Relaxed structures: In0.3125Ga0.6875As0.125Sb0.875/AlAs0.375Sb0.625 on GaSb(001)

Each layer is strained to the substrate's lattice, and an alloy is one quasirandom cell.

A superlattice of the two layers (Al24As14Ga15In9Sb34), relaxed in r2SCAN:
96
Lattice="8.6394 0 0 0 8.6394 0 0 0 36.3003" pbc="T T T"
Ga 4.321 4.322 0.643
Ga 4.313 8.63 0.633
In 0.005 0.042 0.722
Ga 8.633 4.276 0.669
Sb 2.16 4.329 2.145
Sb 6.474 4.396 2.234
Sb 6.358 8.526 2.313
Sb 2.283 8.619 2.276
In 2.171 2.201 3.894
In 6.469 2.156 3.9
In 2.248 6.424 3.967
Ga 6.394 6.448 3.968
As 4.404 6.389 5.491
Sb 0.013 2.121 5.639
Sb 4.311 2.247 5.609
Sb 8.568 6.489 5.555
Ga 4.336 4.442 7.017
Ga 8.631 4.326 7.083
In 4.25 8.523 7.093
Ga 0.082 8.604 7.186
Sb 6.456 4.339 8.583
Sb 2.185 4.358 8.569
As 2.09 8.612 8.669
Sb 6.553 8.626 8.689
Ga 2.162 2.095 10.065
Ga 6.462 2.194 10.133
Ga 6.47 6.45 10.149
Ga 2.146 6.554 10.083
Sb 8.628 2.247 11.638
Sb 8.637 6.408 11.606
Sb 4.304 6.498 11.646
Sb 4.318 2.138 11.667
Ga 4.319 4.331 13.178
Ga 8.621 4.366 13.237
Ga 4.357 8.623 13.22
In 8.579 8.614 13.268
Sb 2.171 4.351 14.69
Sb 6.444 4.427 14.8
Sb 2.26 8.611 14.768
Sb 6.355 8.539 14.942
In 2.167 2.183 16.393
In 6.465 2.203 16.493
In 2.268 6.457 16.503
Ga 6.346 6.447 16.577
As 4.356 6.456 18.13
Sb 8.583 6.471 18.067
Sb 0.047 2.164 18.173
Sb 4.268 2.183 18.171
Al 4.23 8.538 19.54
Al 4.224 4.421 19.583
Al 0.119 4.351 19.666
Al 0.116 8.605 19.652
Sb 6.462 4.329 21.045
As 2.208 8.609 21.03
Sb 6.456 8.629 21.029
As 2.201 4.35 21.054
Al 2.2 2.157 22.388
Al 2.247 6.484 22.4
Al 6.458 2.156 22.555
Al 6.378 6.483 22.558
As 0.04 2.159 23.781
As 4.289 2.158 23.825
Sb 0.03 6.483 23.912
As 4.276 6.481 23.868
Al 4.303 0.013 25.172
Al 4.303 4.307 25.171
Al 0.017 0.154 25.27
Al 0.018 4.169 25.269
Sb 2.192 0.05 26.768
Sb 6.449 0.048 26.772
Sb 2.194 4.272 26.772
Sb 6.448 4.273 26.775
Al 2.161 6.484 28.233
Al 6.486 6.483 28.288
Al 2.278 2.157 28.364
Al 6.353 2.158 28.41
Sb 0.032 2.159 29.818
As 4.279 2.152 29.817
Sb 0.043 6.483 29.829
Sb 4.288 6.489 29.811
Al 4.211 4.198 31.228
Al 4.214 0.123 31.266
Al 0.133 0.012 31.382
Al 0.131 4.31 31.375
Sb 6.453 0.047 32.737
As 2.231 4.277 32.742
Sb 6.433 4.278 32.7
As 2.215 0.047 32.776
Al 2.306 6.467 34.029
Al 2.193 2.18 34.179
Al 6.316 6.468 34.165
Al 6.475 2.18 34.309
Sb 0.021 6.401 35.416
As 0.026 2.243 35.534
As 4.317 2.16 35.594
As 4.28 6.475 35.563
